Relaxed structures from a DFT study of these cases:
- the reaction O-H* + Ru(tmm)(CO)3 → O-Ru(CO)3(tmm·H)* (Ru(tmm)(CO)3 = tricarbonyl(trimethylenemethane)ruthenium) at a full inhibitor layer of acetylacetone (enol) (bound by Hacac + OH* → C5H7O2* + H2O; 3.3 per nm²), less one molecule per cell, on amorphous HfO2 with 6.7 OH per nm²
- the reaction [C5H7O2]* + Ru(tmm)(CO)3 → [C5H7O2]Ru(tmm)(CO)2* + CO (Ru(tmm)(CO)3 = tricarbonyl(trimethylenemethane)ruthenium) at a full inhibitor layer of acetylacetone (enol) (bound by Hacac + OH* → C5H7O2* + H2O; 3.3 per nm²), less one molecule per cell, on amorphous HfO2 with 6.7 OH per nm²
- tricarbonyl(trimethylenemethane)ruthenium adsorbed on a full inhibitor layer of acetylacetone (enol) (bound by Hacac + OH* → C5H7O2* + H2O; 3.3 per nm²), less one molecule per cell, on amorphous HfO2 with 6.7 OH per nm²
- the reaction Ru(tmm)(CO)3 → Ru(tmm)(CO)2* + CO (Ru(tmm)(CO)3 = tricarbonyl(trimethylenemethane)ruthenium) at a full inhibitor layer of acetylacetone (enol) (bound by Hacac + OH* → C5H7O2* + H2O; 3.3 per nm²), less one molecule per cell, on amorphous HfO2 with 6.7 OH per nm²
- tricarbonyl(trimethylenemethane)ruthenium adsorbed on a full inhibitor layer of acetylacetone (enol) (bound by Hacac + OH* → C5H7O2* + H2O; 3.3 per nm²) on amorphous HfO2 with 6.7 OH per nm²
- the reaction [C5H7O2]* + Ru(tmm)(CO)3 → [C5H7O2]Ru(tmm)(CO)2* + CO (Ru(tmm)(CO)3 = tricarbonyl(trimethylenemethane)ruthenium) at a full inhibitor layer of acetylacetone (enol) (bound by Hacac + OH* → C5H7O2* + H2O; 3.3 per nm²) on amorphous HfO2 with 6.7 OH per nm²
- the reaction O-H* + Ru(tmm)(CO)3 → O-Ru(CO)3(tmm·H)* (Ru(tmm)(CO)3 = tricarbonyl(trimethylenemethane)ruthenium) at a full inhibitor layer of acetylacetone (enol) (bound by Hacac + OH* → C5H7O2* + H2O; 3.3 per nm²) on amorphous HfO2 with 6.7 OH per nm²
- the reaction Ru(tmm)(CO)3 → Ru(tmm)(CO)2* + CO (Ru(tmm)(CO)3 = tricarbonyl(trimethylenemethane)ruthenium) at a full inhibitor layer of acetylacetone (enol) (bound by Hacac + OH* → C5H7O2* + H2O; 3.3 per nm²) on amorphous HfO2 with 6.7 OH per nm²

They can include metastable forms and reference structures, such as a clean host or a free molecule. Learned potentials proposed many of the starting structures, and made any amorphous part.

A slab (C15H32Hf28O66), relaxed in r2SCAN+rVV10 with the first 49 atoms held:
141
Lattice="11.0452 0 0 -0.3012 10.8186 0 0 0 30" pbc="T T F"
H 3.936 6.808 6
O 4.147 7.473 6.655
H 0.503 1.544 7.021
H 2.618 3.776 7.005
O 1.034 0.885 7.479
O 1.971 3.436 7.627
H 6.892 8.544 7.691
O 1.544 9.102 7.87
O 9.528 8.735 8.066
Hf 3.057 7.979 8.209
H 4.377 10.627 8.22
O 2.018 6.307 8.3
O 4.565 9.685 8.312
O 6.901 8.257 8.61
Hf -0.088 9.996 8.559
O 10.165 4.413 8.75
Hf 2.333 1.742 8.914
O 4.261 1.958 8.916
Hf 1.026 4.792 8.981
H 6.879 6.044 8.958
O 9.872 0.572 9.287
O 6.962 5.309 9.578
O 7.571 2.533 9.751
Hf 8.725 8.243 9.782
O 1.72 0.124 9.932
Hf 5.617 9.168 10.042
O 1.548 3.061 10.13
Hf 8.717 4.309 10.109
O 3.958 7.954 10.117
Hf 5.618 2.347 10.356
O 9.403 6.454 10.389
O 10.53 9.066 10.431
O 5.564 0.263 10.567
Hf 8.797 1.012 10.78
O 7.66 9.826 10.836
O 0.983 5.385 10.872
O 5.046 4.194 10.951
O 6.887 7.56 10.973
O 9.74 2.813 11.216
Hf 6.206 5.764 11.69
O 1.466 8.172 11.661
Hf 0.733 10.249 11.7
Hf -0.152 6.857 11.828
Hf 0.517 3.438 11.92
O 7.726 4.499 11.956
O 4.279 2.079 12.061
O 6.846 1.814 12.203
Hf 3.387 7.977 12.179
O 5.192 9.052 12.168
O 9.978 0.183 12.257
O 1.019 1.499 12.358
O 4.182 6.152 12.374
O 10.28 5.047 12.581
O 2.806 10.198 12.616
Hf 5.159 0.307 12.69
Hf 4.031 3.958 12.78
O 9.412 8.116 12.773
Hf 7.352 8.693 12.772
O 2.042 4.133 13.151
O 6.797 6.873 13.489
Hf 7.401 3.175 13.604
O 5.772 4.342 13.598
O 6.63 10.432 13.574
O 0.448 9.915 13.712
O 0.396 6.863 13.9
Hf 10.758 1.081 13.978
O -0.058 3.16 14.168
O 8.837 1.77 14.313
O 2.994 8.107 14.267
O 3.784 2.819 14.566
Hf 10.238 5.14 14.559
O 4.411 0.166 14.689
O 8.277 4.759 14.726
Hf 10.12 8.607 14.702
Hf 2.223 10.102 14.733
O 7.962 8.735 14.846
H 5.049 6.32 15.029
O 1.528 1.245 15.088
O 6.466 1.872 15.081
Hf 1.867 3.357 15.052
Hf 7.939 0.162 15.22
O 3.197 5.267 15.309
Hf 7.508 6.647 15.445
Hf 1.842 6.849 15.374
O 9.657 10.528 15.371
O 9.564 6.835 15.602
O 0.757 4.984 15.837
O 0.962 8.656 15.844
Hf 4.708 1.769 15.943
O 5.467 6.35 15.907
O 3.124 0.069 16.849
H 6.423 3.916 16.814
O 3.001 3.126 16.924
O 5.486 3.649 16.888
O 7.421 0.106 17.105
Hf 4.122 5.15 17.065
O 7.652 5.184 17.14
H 0.5 0.197 17.323
O 2.721 6.806 17.292
O 7.591 7.829 17.266
H 6.811 0.585 17.673
H 2.652 2.936 17.804
H 0.76 9.478 17.871
C 2.515 0.203 17.97
H 2.582 7.389 18.039
O 5.181 1.278 18.054
C 0.811 10.545 18.1
C 8.225 5.248 18.272
C 8.295 7.687 18.308
H 9.431 9.46 18.31
H 9.045 3.288 18.367
O 5.19 6.316 18.56
C 8.659 6.443 18.845
H 7.439 3.435 19.047
C 8.408 3.936 18.976
O 3.209 4.574 18.992
C 8.738 8.95 18.983
C 3.135 0.783 19.089
C 4.465 1.208 19.101
H 7.896 9.632 19.088
H 0.405 10.756 19.086
H 5.641 8.778 19.176
C 4.763 6.899 19.599
H 9.207 6.413 19.776
H 9.227 8.765 19.94
H 2.577 0.813 20.014
H 8.841 4.047 19.968
C 2.986 5.266 20.039
C 5.514 8.118 20.038
H 5.275 2.717 20.338
C 3.655 6.451 20.343
C 5.118 1.634 20.381
H 6.517 7.819 20.352
H 6.102 1.169 20.46
H 0.956 4.832 20.455
H 5.018 8.641 20.854
C 1.925 4.732 20.953
H 2.091 3.665 21.112
H 3.385 6.984 21.244
H 4.52 1.394 21.259
H 1.891 5.251 21.909

A slab (C22H38Hf28O69Ru), relaxed in r2SCAN+rVV10 with the first 49 atoms held:
158
Lattice="11.0452 0 0 -0.3012 10.8186 0 0 0 32.5" pbc="T T F"
H 3.936 6.808 6
O 4.147 7.473 6.655
H 0.503 1.544 7.021
H 2.618 3.776 7.005
O 1.034 0.885 7.479
O 1.971 3.436 7.627
H 6.892 8.544 7.691
O 1.544 9.102 7.869
O 9.528 8.735 8.066
Hf 3.057 7.979 8.209
H 4.377 10.627 8.22
O 2.018 6.307 8.3
O 4.565 9.685 8.312
O 6.901 8.257 8.61
Hf -0.088 9.996 8.559
O 10.165 4.413 8.75
Hf 2.333 1.742 8.914
O 4.261 1.958 8.916
Hf 1.026 4.792 8.981
H 6.879 6.044 8.958
O 9.872 0.572 9.287
O 6.962 5.309 9.578
O 7.571 2.533 9.751
Hf 8.725 8.243 9.782
O 1.72 0.124 9.932
Hf 5.617 9.168 10.042
O 1.548 3.061 10.13
Hf 8.717 4.309 10.109
O 3.958 7.954 10.117
Hf 5.618 2.347 10.356
O 9.403 6.454 10.389
O 10.53 9.066 10.431
O 5.564 0.263 10.567
Hf 8.797 1.012 10.78
O 7.66 9.826 10.836
O 0.983 5.385 10.872
O 5.046 4.194 10.951
O 6.887 7.56 10.973
O 9.74 2.813 11.216
Hf 6.206 5.764 11.69
O 1.466 8.172 11.661
Hf 0.733 10.249 11.7
Hf -0.152 6.857 11.828
Hf 0.517 3.438 11.92
O 7.726 4.499 11.956
O 4.279 2.079 12.061
O 6.846 1.814 12.203
Hf 3.387 7.977 12.179
O 5.192 9.052 12.168
O 9.981 0.19 12.258
O 1.024 1.501 12.359
O 4.181 6.141 12.361
O 10.279 5.045 12.606
O 2.807 10.198 12.607
Hf 5.161 0.3 12.692
Hf 4.006 3.948 12.767
O 9.407 8.127 12.771
Hf 7.363 8.712 12.764
O 2.032 4.114 13.137
O 6.81 6.893 13.467
Hf 7.414 3.174 13.61
O 5.759 4.329 13.607
O 6.647 10.441 13.591
O 0.454 9.912 13.705
O 0.419 6.866 13.889
Hf 10.784 1.082 13.978
O -0.054 3.155 14.199
O 2.993 8.095 14.235
O 8.838 1.762 14.302
O 3.779 2.782 14.537
Hf 10.213 5.158 14.59
O 4.424 0.103 14.683
Hf 10.143 8.61 14.693
Hf 2.218 10.082 14.742
O 8.239 4.748 14.777
H 5.546 5.244 14.92
O 7.97 8.782 14.888
O 1.568 1.198 15.088
O 6.471 1.812 15.116
Hf 1.865 3.359 15.06
Hf 7.966 0.192 15.244
O 3.131 5.13 15.293
Hf 1.902 6.832 15.367
Hf 7.442 6.757 15.441
O 9.668 10.544 15.36
O 9.527 6.873 15.548
O 5.634 5.798 15.749
O 0.757 5.043 15.839
O 0.953 8.616 15.834
Hf 4.664 1.706 15.934
H 4.097 7.674 16.693
O 6.288 8.004 16.809
O 3.009 2.983 16.914
O 5.461 3.495 16.93
H 6.423 3.608 16.905
O 2.882 10.662 16.877
O 9.648 3.452 16.967
Hf 4.142 5.04 17.016
O 3.376 7.081 16.96
C 8.524 3.349 17.066
H 10.896 0.896 17.192
O 7.772 0.343 17.3
O 7.953 5.937 17.375
H 6.923 0.687 17.634
H 2.585 2.718 17.74
O 5.255 1.15 17.938
H 1.037 9.03 17.923
H 9.912 9.438 17.906
H 4.9 9.672 18.016
C 6.456 8.242 18.05
C 2.579 10.489 18.11
C 10.889 1.189 18.235
C 8.256 6.639 18.396
H 2.588 8.427 18.397
H 0.207 2.181 18.48
O 2.569 4.931 18.519
H 10.322 6.304 18.592
C 1.892 9.257 18.553
C 5.365 8.993 18.723
O 5.165 5.61 18.839
C 7.542 7.765 18.784
C 9.948 9.781 18.934
C 4.516 1.257 18.989
H 4.618 8.26 19.042
C 3.313 0.582 19.101
C 10.915 0.188 19.235
C 9.421 6.17 19.203
Ru 8.915 0.683 19.263
H 9.328 5.106 19.414
H 1.62 9.314 19.603
H 5.699 9.534 19.602
H 5.43 3.015 19.719
H 0.508 4.321 19.716
H 9.915 9.013 19.696
C 8.354 2.391 19.797
C 2.495 5.104 19.778
H 7.728 8.187 19.758
H 2.834 0.542 20.07
C 5.046 2.074 20.118
C 4.859 5.71 20.073
H 9.532 6.721 20.136
O 8.131 3.393 20.334
C 1.177 4.796 20.43
C 10.639 0.672 20.565
H 5.889 1.562 20.584
C 3.566 5.515 20.57
C 7.564 10.671 20.554
H 6.886 5.563 20.718
H -0.044 1.656 20.84
H 0.71 5.717 20.785
H 4.285 2.264 20.874
C 5.957 6.03 21.039
H 6.118 7.112 21.055
H 1.316 4.152 21.299
H 10.276 10.776 21.379
O 7.105 10.18 21.5
H 3.409 5.603 21.636
H 5.703 5.708 22.048

A slab (C21H38Hf28O68Ru), relaxed in r2SCAN+rVV10 with the first 49 atoms held:
156
Lattice="11.0452 0 0 -0.3012 10.8186 0 0 0 32.5" pbc="T T F"
H 3.936 6.808 6
O 4.147 7.473 6.655
H 0.503 1.544 7.021
H 2.618 3.776 7.005
O 1.034 0.885 7.479
O 1.971 3.436 7.627
H 6.892 8.544 7.691
O 1.544 9.102 7.869
O 9.528 8.735 8.066
Hf 3.057 7.979 8.209
H 4.377 10.627 8.22
O 2.018 6.307 8.3
O 4.565 9.685 8.312
O 6.901 8.257 8.61
Hf -0.088 9.996 8.559
O 10.165 4.413 8.75
Hf 2.333 1.742 8.914
O 4.261 1.958 8.916
Hf 1.026 4.792 8.981
H 6.879 6.044 8.958
O 9.872 0.572 9.287
O 6.962 5.309 9.578
O 7.571 2.533 9.751
Hf 8.725 8.243 9.782
O 1.72 0.124 9.932
Hf 5.617 9.168 10.042
O 1.548 3.061 10.13
Hf 8.717 4.309 10.109
O 3.958 7.954 10.117
Hf 5.618 2.347 10.356
O 9.403 6.454 10.389
O 10.53 9.066 10.431
O 5.564 0.263 10.567
Hf 8.797 1.012 10.78
O 7.66 9.826 10.836
O 0.983 5.385 10.872
O 5.046 4.194 10.951
O 6.887 7.56 10.973
O 9.74 2.813 11.216
Hf 6.206 5.764 11.69
O 1.466 8.172 11.661
Hf 0.733 10.249 11.7
Hf -0.152 6.857 11.828
Hf 0.517 3.438 11.92
O 7.726 4.499 11.956
O 4.279 2.079 12.061
O 6.846 1.814 12.203
Hf 3.387 7.977 12.179
O 5.192 9.052 12.168
O 10.004 0.183 12.245
O 1.04 1.501 12.361
O 4.178 6.144 12.361
O 10.265 5.035 12.591
O 2.828 10.199 12.621
Hf 5.13 0.297 12.696
Hf 4.002 3.956 12.757
O 9.401 8.128 12.754
Hf 7.355 8.706 12.762
O 2.029 4.128 13.15
O 6.816 6.879 13.463
Hf 7.43 3.181 13.594
O 5.76 4.339 13.589
O 6.621 10.444 13.584
O 0.469 9.913 13.713
O 0.421 6.842 13.87
Hf 10.802 1.076 13.974
O -0.045 3.148 14.189
O 2.978 8.097 14.245
O 8.852 1.755 14.254
O 3.777 2.818 14.537
Hf 10.202 5.143 14.577
O 4.407 0.143 14.75
Hf 10.131 8.608 14.679
O 8.254 4.701 14.821
Hf 2.214 10.072 14.788
H 5.536 5.236 14.912
O 7.952 8.781 14.872
O 1.582 1.195 15.12
O 6.494 1.881 15.072
Hf 1.86 3.366 15.079
Hf 7.955 0.203 15.197
O 3.117 5.141 15.337
O 9.649 10.543 15.335
Hf 7.441 6.743 15.438
Hf 1.881 6.828 15.361
O 9.512 6.863 15.502
O 5.64 5.771 15.752
O 0.876 8.565 15.824
Hf 4.724 1.796 15.912
O 0.722 5.026 15.859
H 10.137 2.192 16.484
O 6.302 7.976 16.814
O 3.029 3.036 16.926
H 6.438 3.77 16.869
H 3.965 7.758 16.883
O 2.715 10.21 16.933
O 5.519 3.513 17.015
O 3.304 7.062 17.003
Hf 4.15 5.07 17.053
O 7.581 0.335 17.208
O 7.998 5.933 17.372
H 10.477 10.729 17.395
C 10.15 2.555 17.504
H 6.702 0.51 17.579
H 10.057 3.626 17.632
H 2.596 2.804 17.757
O 4.915 1.038 17.874
C 6.648 8.348 17.979
H 0.75 8.709 17.996
H 5.012 9.688 18.042
C 2.357 10.112 18.145
H 10.434 6.034 18.33
C 8.446 6.735 18.257
C 10.74 0.358 18.381
C 10.776 1.775 18.522
C 7.862 7.963 18.57
H 2.255 8.068 18.606
O 2.772 4.875 18.702
C 1.589 8.935 18.651
C 5.62 9.116 18.735
Ru 8.782 1.347 18.832
O 5.312 5.819 18.752
C 4.196 1.043 18.95
C 9.627 6.251 19.038
C 3.08 0.248 19.104
H 4.961 8.396 19.231
H -0.259 10.583 19.213
C 7.684 2.783 19.307
H 9.365 5.311 19.532
H 8.191 8.477 19.462
H 6.047 9.765 19.496
H 4.871 2.905 19.717
H 1.272 9.09 19.68
O 7.233 3.745 19.763
H 9.968 6.976 19.778
C 10.456 2.217 19.859
C 2.759 5.226 19.934
H 10.351 3.279 20.041
C 5.1 5.968 19.995
H 2.611 0.224 20.078
C 4.669 1.895 20.081
H 0.642 5.253 20.096
C 8.309 0.257 20.272
H 5.62 1.51 20.458
H 7.178 6.049 20.481
C 3.849 5.767 20.599
H 10.828 1.638 20.699
C 1.5 4.943 20.687
H 1.409 3.864 20.83
H 3.947 1.923 20.895
C 6.232 6.392 20.883
H 6.265 7.483 20.945
O 7.85 10.483 21.256
H 1.484 5.43 21.66
H 3.755 5.965 21.657
H 6.09 6.004 21.891

A slab (C15H32Hf28O66), relaxed in r2SCAN+rVV10 with the first 49 atoms held:
141
Lattice="11.0452 0 0 -0.3012 10.8186 0 0 0 30" pbc="T T F"
H 3.936 6.808 6
O 4.147 7.473 6.655
H 0.503 1.544 7.021
H 2.618 3.776 7.005
O 1.034 0.885 7.479
O 1.971 3.436 7.627
H 6.892 8.544 7.691
O 1.544 9.102 7.87
O 9.528 8.735 8.066
Hf 3.057 7.979 8.209
H 4.377 10.627 8.22
O 2.018 6.307 8.3
O 4.565 9.685 8.312
O 6.901 8.257 8.61
Hf -0.088 9.996 8.559
O 10.165 4.413 8.75
Hf 2.333 1.742 8.914
O 4.261 1.958 8.916
Hf 1.026 4.792 8.981
H 6.879 6.044 8.958
O 9.872 0.572 9.287
O 6.962 5.309 9.578
O 7.571 2.533 9.751
Hf 8.725 8.243 9.782
O 1.72 0.124 9.932
Hf 5.617 9.168 10.042
O 1.548 3.061 10.13
Hf 8.717 4.309 10.109
O 3.958 7.954 10.117
Hf 5.618 2.347 10.356
O 9.403 6.454 10.389
O 10.53 9.066 10.431
O 5.564 0.263 10.567
Hf 8.797 1.012 10.78
O 7.66 9.826 10.836
O 0.983 5.385 10.872
O 5.046 4.194 10.951
O 6.887 7.56 10.973
O 9.74 2.813 11.216
Hf 6.206 5.764 11.69
O 1.466 8.172 11.661
Hf 0.733 10.249 11.7
Hf -0.152 6.857 11.828
Hf 0.517 3.438 11.92
O 7.726 4.499 11.956
O 4.279 2.079 12.061
O 6.846 1.814 12.203
Hf 3.387 7.977 12.179
O 5.192 9.052 12.168
O 9.976 0.18 12.26
O 1.014 1.496 12.36
O 4.185 6.155 12.38
O 10.287 5.044 12.597
O 2.797 10.202 12.607
Hf 5.131 0.314 12.682
Hf 7.366 8.684 12.747
Hf 4.056 3.938 12.821
O 9.417 8.115 12.773
O 2.066 4.099 13.157
O 6.808 6.87 13.478
O 6.665 10.458 13.493
Hf 7.424 3.198 13.587
O 5.798 4.372 13.599
O 0.442 9.923 13.721
O 0.397 6.862 13.906
Hf 10.762 1.083 13.984
O -0.038 3.156 14.184
O 8.847 1.781 14.277
O 3.003 8.111 14.262
O 3.845 2.77 14.614
Hf 10.256 5.14 14.58
O 4.41 0.169 14.665
Hf 10.123 8.622 14.708
Hf 2.233 10.116 14.739
O 8.288 4.769 14.762
O 7.942 8.749 14.816
H 5.047 6.311 15.044
Hf 7.871 0.187 15.123
O 1.53 1.222 15.102
O 6.526 1.928 15.054
Hf 1.922 3.323 15.062
O 3.222 5.254 15.302
Hf 7.503 6.678 15.427
Hf 1.862 6.844 15.369
O 9.6 10.54 15.396
O 9.556 6.863 15.613
O 0.785 4.98 15.839
O 0.966 8.651 15.835
O 5.476 6.357 15.916
Hf 4.831 1.675 16.041
O 6.219 10.812 16.647
H 6.474 3.931 16.778
O 3.167 0.062 16.884
O 3.047 3.108 16.928
O 5.545 3.665 16.863
H 6.07 9.918 16.98
Hf 4.138 5.119 17.064
H 0.513 0.121 17.241
O 7.697 5.34 17.203
O 7.431 8.006 17.207
O 2.759 6.811 17.273
H 2.675 2.927 17.801
H 0.774 9.43 17.869
C 2.498 0.203 17.981
H 2.615 7.389 18.023
C 0.8 10.505 18.056
O 5.076 1.517 18.237
H 9.154 9.813 18.212
C 8.266 5.514 18.322
C 8.15 7.956 18.253
H 9.308 3.681 18.569
O 5.167 6.283 18.616
C 8.619 6.77 18.827
C 8.476 9.279 18.885
O 3.154 4.556 18.96
H 7.578 9.893 18.967
H 0.347 10.744 19.016
C 3.015 0.824 19.121
H 7.647 3.654 19.139
C 8.552 4.265 19.103
C 4.305 1.374 19.217
H 5.501 8.781 19.394
C 4.717 6.835 19.662
H 9.176 6.824 19.753
H 8.954 9.175 19.859
H 2.398 0.817 20.008
C 2.894 5.233 20.006
H 8.904 4.471 20.113
C 5.473 8.02 20.178
H 0.874 4.661 20.287
C 3.574 6.397 20.358
H 6.508 7.73 20.371
C 4.819 1.852 20.546
H 4.96 2.935 20.488
H 5.8 1.411 20.73
C 1.797 4.692 20.871
H 2.034 3.661 21.142
H 5.028 8.44 21.078
H 3.282 6.921 21.257
H 4.149 1.616 21.37
H 1.641 5.282 21.772

A slab (C22H38Hf28O69Ru), relaxed in r2SCAN+rVV10 with the first 49 atoms held:
158
Lattice="11.0452 0 0 -0.3012 10.8186 0 0 0 32.5" pbc="T T F"
H 3.936 6.808 6
O 4.147 7.473 6.655
H 0.503 1.544 7.021
H 2.618 3.776 7.005
O 1.034 0.885 7.479
O 1.971 3.436 7.627
H 6.892 8.544 7.691
O 1.544 9.102 7.869
O 9.528 8.735 8.066
Hf 3.057 7.979 8.209
H 4.377 10.627 8.22
O 2.018 6.307 8.3
O 4.565 9.685 8.312
O 6.901 8.257 8.61
Hf -0.088 9.996 8.559
O 10.165 4.413 8.75
Hf 2.333 1.742 8.914
O 4.261 1.958 8.916
Hf 1.026 4.792 8.981
H 6.879 6.044 8.958
O 9.872 0.572 9.287
O 6.962 5.309 9.578
O 7.571 2.533 9.751
Hf 8.725 8.243 9.782
O 1.72 0.124 9.932
Hf 5.617 9.168 10.042
O 1.548 3.061 10.13
Hf 8.717 4.309 10.109
O 3.958 7.954 10.117
Hf 5.618 2.347 10.356
O 9.403 6.454 10.389
O 10.53 9.066 10.431
O 5.564 0.263 10.567
Hf 8.797 1.012 10.78
O 7.66 9.826 10.836
O 0.983 5.385 10.872
O 5.046 4.194 10.951
O 6.887 7.56 10.973
O 9.74 2.813 11.216
Hf 6.206 5.764 11.69
O 1.466 8.172 11.661
Hf 0.733 10.249 11.7
Hf -0.152 6.857 11.828
Hf 0.517 3.438 11.92
O 7.726 4.499 11.956
O 4.279 2.079 12.061
O 6.846 1.814 12.203
Hf 3.387 7.977 12.179
O 5.192 9.052 12.168
O 9.979 0.172 12.255
O 1.014 1.493 12.35
O 4.192 6.158 12.373
O 10.266 5.052 12.577
O 2.796 10.193 12.6
Hf 5.144 0.317 12.676
Hf 7.374 8.682 12.738
Hf 4.054 3.948 12.819
O 9.427 8.106 12.776
O 2.065 4.093 13.146
O 6.809 6.869 13.47
O 6.683 10.458 13.476
Hf 7.43 3.195 13.58
O 5.799 4.359 13.599
O 0.45 9.917 13.724
O 0.395 6.859 13.939
Hf 10.762 1.082 13.978
O -0.053 3.167 14.149
O 8.855 1.783 14.267
O 2.972 8.12 14.299
Hf 10.215 5.139 14.544
O 4.418 0.177 14.636
O 3.826 2.775 14.619
Hf 10.132 8.614 14.716
Hf 2.256 10.105 14.712
O 8.255 4.781 14.784
O 7.951 8.744 14.799
O 6.556 1.914 15.049
Hf 1.917 3.313 15.048
H 4.986 6.352 15.007
Hf 7.885 0.173 15.113
O 1.516 1.252 15.079
O 3.244 5.322 15.248
Hf 7.474 6.696 15.427
O 9.608 10.533 15.39
Hf 1.827 6.809 15.472
O 9.545 6.856 15.641
O 0.764 4.967 15.77
O 5.418 6.449 15.874
O 0.97 8.685 15.888
Hf 4.858 1.71 16.011
H 6.374 3.972 16.642
O 6.208 10.731 16.592
O 5.452 3.694 16.744
H 6.05 9.81 16.836
O 3.225 0.318 16.859
O 2.934 3.294 16.987
Hf 4.092 5.226 17.086
O 7.483 5.42 17.242
O 7.413 8.08 17.158
H 0.487 10.422 17.312
O 9.985 4.044 17.413
O 2.31 6.256 17.491
H 0.655 1.32 17.591
C 10.77 4.817 17.741
H 2.117 8.939 17.826
H 2.726 2.947 17.862
C 1.107 0.401 17.982
C 2.591 0.571 17.958
H -0.083 8.383 18.043
O 5.294 1.546 18.168
C 7.859 8.016 18.341
O 4.958 6.714 18.426
C 7.688 5.579 18.483
H 9.088 9.736 18.462
H 3.33 7.995 18.663
C 2.463 8.621 18.802
H 7.402 10.063 18.77
H 0.741 0.239 18.995
H 6.62 3.844 19.044
Ru 0.851 5.797 18.998
C 8.008 6.819 19.05
C 0.076 7.919 19.008
C 8.199 9.344 18.966
C 3.244 0.965 19.124
H 8.354 3.652 19.101
C 4.624 1.241 19.18
O 4.012 4.322 19.197
C 7.545 4.349 19.331
H 5.502 8.986 19.279
H 2.753 9.491 19.39
C 1.379 7.943 19.544
C 1.418 4.071 19.579
C 5.119 6.913 19.667
H 10.263 7.85 19.659
H 2.678 0.945 20.043
H 8.404 9.279 20.035
O 1.38 3.04 20.083
H 8.244 6.863 20.103
C 5.383 8.321 20.131
C 10.634 5.504 20.314
H 6.138 0.369 20.358
H 7.546 4.572 20.395
C 4.329 4.717 20.362
C 5.384 1.151 20.474
C 4.95 5.932 20.643
H 5.922 2.083 20.656
C 1.695 7.145 20.662
H 4.536 8.668 20.728
H 6.267 8.36 20.768
H 2.736 7.048 20.944
H 3.593 2.891 21.236
O 9.934 5.298 21.201
H 4.752 0.912 21.327
C 3.922 3.876 21.545
H 0.986 7.027 21.473
H 5.141 6.19 21.677
H 3.089 4.369 22.055
H 4.739 3.795 22.264
